Relaxed structures from a DFT study of these cases:
- an inhibitor layer of benzotriazole (bound by benzotriazole + OH* → C6H4N3* + H2O) on amorphous HfO2 with 6.7 OH per nm²
- a full inhibitor layer of benzotriazole (bound by benzotriazole + OH* → C6H4N3* + H2O) on amorphous HfO2 with 6.7 OH per nm²

They can include metastable forms and reference structures, such as a clean host or a free molecule. Learned potentials proposed many of the starting structures, and made any amorphous part.

A slab (C24H26Hf28N12O59), relaxed in r2SCAN+rVV10 with the first 49 atoms held:
149
Lattice="11.0452 0 0 -0.3012 10.8186 0 0 0 32.5" pbc="T T F"
H 3.936 6.808 6
O 4.147 7.473 6.655
H 0.503 1.544 7.021
H 2.618 3.776 7.005
O 1.034 0.885 7.479
O 1.971 3.436 7.627
H 6.892 8.544 7.691
O 1.544 9.102 7.869
O 9.528 8.735 8.066
Hf 3.057 7.979 8.209
H 4.377 10.627 8.22
O 2.018 6.307 8.3
O 4.565 9.685 8.312
O 6.901 8.257 8.61
Hf -0.088 9.996 8.559
O 10.165 4.413 8.75
Hf 2.333 1.742 8.914
O 4.261 1.958 8.916
Hf 1.026 4.792 8.981
H 6.879 6.044 8.958
O 9.872 0.572 9.287
O 6.962 5.309 9.578
O 7.571 2.533 9.751
Hf 8.725 8.243 9.782
O 1.72 0.124 9.932
Hf 5.617 9.168 10.042
O 1.548 3.061 10.13
Hf 8.717 4.309 10.109
O 3.958 7.954 10.117
Hf 5.618 2.347 10.356
O 9.403 6.454 10.389
O 10.53 9.066 10.431
O 5.564 0.263 10.567
Hf 8.797 1.012 10.78
O 7.66 9.826 10.836
O 0.983 5.385 10.872
O 5.046 4.194 10.951
O 6.887 7.56 10.973
O 9.74 2.813 11.216
Hf 6.206 5.764 11.69
O 1.466 8.172 11.661
Hf 0.733 10.249 11.7
Hf -0.152 6.857 11.828
Hf 0.517 3.438 11.92
O 7.726 4.499 11.956
O 4.279 2.079 12.061
O 6.846 1.814 12.203
Hf 3.387 7.977 12.179
O 5.192 9.052 12.168
O 9.94 0.185 12.262
O 1.008 1.46 12.343
O 4.16 6.136 12.357
O 2.809 10.199 12.556
Hf 5.159 0.325 12.668
O 10.322 5.064 12.657
Hf 4.051 3.962 12.799
O 9.364 8.094 12.806
Hf 7.367 8.71 12.751
O 2.095 4.028 13.185
O 6.722 6.891 13.419
Hf 7.448 3.202 13.561
O 5.813 4.398 13.599
O 6.667 10.453 13.551
O 0.398 9.889 13.692
Hf 10.748 1.046 13.969
O 0.393 6.925 13.982
O -0.01 3.113 14.086
O 2.969 8.152 14.239
O 8.85 1.781 14.286
O 4.362 0.307 14.612
Hf 2.234 10.086 14.641
O 3.863 3.024 14.737
O 8.304 4.77 14.692
Hf 10.355 5.121 14.674
Hf 10.127 8.579 14.766
O 6.503 1.957 14.944
O 7.857 8.656 14.933
O 1.602 1.123 15.087
Hf 1.849 3.175 15.134
Hf 7.872 0.238 15.173
Hf 7.51 6.558 15.204
O 9.548 10.513 15.337
O 1.153 5.059 15.578
O 9.48 6.793 15.65
Hf 1.921 6.982 15.553
O 3.689 5.987 15.849
O 0.873 8.703 15.852
Hf 4.847 1.754 15.967
N 10.103 3.7 16.578
O 6.556 0.307 16.764
N 0.11 2.882 16.775
O 6.283 6.121 16.762
N 3.115 9.951 16.762
O 3.176 3.132 17.041
H 6.686 3.47 17.092
O 5.725 3.334 17.173
N 9.039 3.348 17.263
Hf 4.43 4.996 17.253
N 3.884 0.217 17.401
N 3.122 8.871 17.485
H 6.17 10.497 17.487
C 10.736 1.926 17.642
H 6.637 6.383 17.681
H 2.677 2.9 17.838
N 1.684 6.38 17.811
H 1.331 0.519 17.87
C 9.395 2.235 17.964
C 0.323 0.787 18.159
N 0.5 6.352 18.337
N 2.539 5.48 18.369
C 3.607 9.233 18.709
C 3.906 10.615 18.653
C 8.661 1.435 18.85
C 10.325 10.815 19.009
H 7.637 1.68 19.107
N 5.346 5.664 19.212
C 1.811 4.809 19.306
C 0.514 5.364 19.277
N 6.449 6.416 19.257
C 9.294 0.32 19.36
H -0.276 9.908 19.405
C 4.763 0.473 19.746
H 5.012 1.528 19.697
H 3.552 7.447 19.943
C 3.811 8.497 19.883
H 9.528 5.267 20.018
H 8.456 10.488 20.043
C 2.114 3.72 20.136
C 10.526 4.849 20.066
H 3.116 3.318 20.207
N 4.904 5.272 20.393
C 6.75 6.538 20.565
H 8.535 7.772 20.666
C 1.077 3.21 20.894
C 10.826 3.765 20.863
C 4.68 10.546 20.886
C 4.352 9.173 20.957
C 7.781 7.225 21.221
C 5.771 5.809 21.286
H 1.265 2.354 21.532
H 10.049 3.314 21.467
H 5.412 0.206 21.758
H 4.533 8.64 21.882
C 7.79 7.162 22.595
C 5.799 5.749 22.687
H 8.567 7.676 23.146
H 5.054 5.191 23.239
C 6.812 6.435 23.318
H 6.873 6.421 24.399
